Relaxed structures: P63/mmc Hf(0001) on Fm-3m Pt(111)

3 cells of Hf(0001) on 4 of Pt(111), with [01-10] along [10-1]; the film is strained by +1.0% and +1.0% in the plane and −0.3% along its normal. The learned potential PET-MAD placed the film on the substrate, for up to three pairs of terminations. DFT then relaxed up to 6 Å on each side of the interface, with the rest of the substrate held and the rest of the film rigid, and the same atoms of each slab alone.

The interface (Hf15Pt24), relaxed in r2SCAN+rVV10:
39
Lattice="5.5655 0 0 -2.7828 4.8199 0 0 0 38.4" pbc="T T F"
Pt 1.393 0.808 7.344
Pt 4.176 0.808 7.344
Pt 0.002 3.218 7.344
Pt 2.785 3.218 7.344
Pt 0.001 1.607 9.635
Pt 2.784 1.607 9.635
Pt -1.39 4.017 9.635
Pt 1.392 4.017 9.635
Pt 0 0 11.887
Pt 2.783 0 11.887
Pt -1.391 2.41 11.887
Pt 1.391 2.41 11.887
Pt 4.123 0.836 14.137
Pt 1.34 0.85 14.134
Pt -0.049 3.253 14.138
Pt 2.741 3.251 14.135
Pt -0.106 1.672 16.422
Pt 2.707 1.677 16.421
Pt -1.455 4.124 16.417
Pt 1.331 4.059 16.422
Pt 4.046 2.6 18.736
Pt 2.819 0.091 18.786
Pt 1.265 2.384 18.772
Pt 5.472 0.084 18.85
Hf 1.635 0.16 21.039
Hf 1.697 3.416 21.045
Hf 4.491 1.71 21.053
Hf 2.594 1.782 23.509
Hf -0.188 3.39 23.508
Hf 5.376 0.176 23.551
Hf 1.663 0.183 26.022
Hf 4.446 1.79 26.022
Hf 1.663 3.396 26.022
Hf 5.371 0.179 28.577
Hf 2.589 1.785 28.577
Hf -0.194 3.392 28.577
Hf 1.659 0.179 30.985
Hf 4.442 1.786 30.985
Hf 1.659 3.392 30.985

The strained slab of P63/mmc Hf(0001) alone (Hf15), relaxed in r2SCAN+rVV10:
15
Lattice="5.5655 0 0 -2.7828 4.8199 0 0 0 23.04" pbc="T T F"
Hf 1.583 0.438 6.628
Hf 4.366 2.044 6.627
Hf 1.584 3.651 6.626
Hf 5.293 0.438 8.977
Hf 2.511 2.046 8.977
Hf -0.271 3.651 8.976
Hf 1.579 0.428 11.519
Hf 4.361 2.035 11.519
Hf 1.579 3.642 11.519
Hf 5.287 0.424 14.073
Hf 2.504 2.03 14.073
Hf -0.279 3.637 14.073
Hf 1.575 0.424 16.481
Hf 4.357 2.031 16.481
Hf 1.575 3.637 16.481
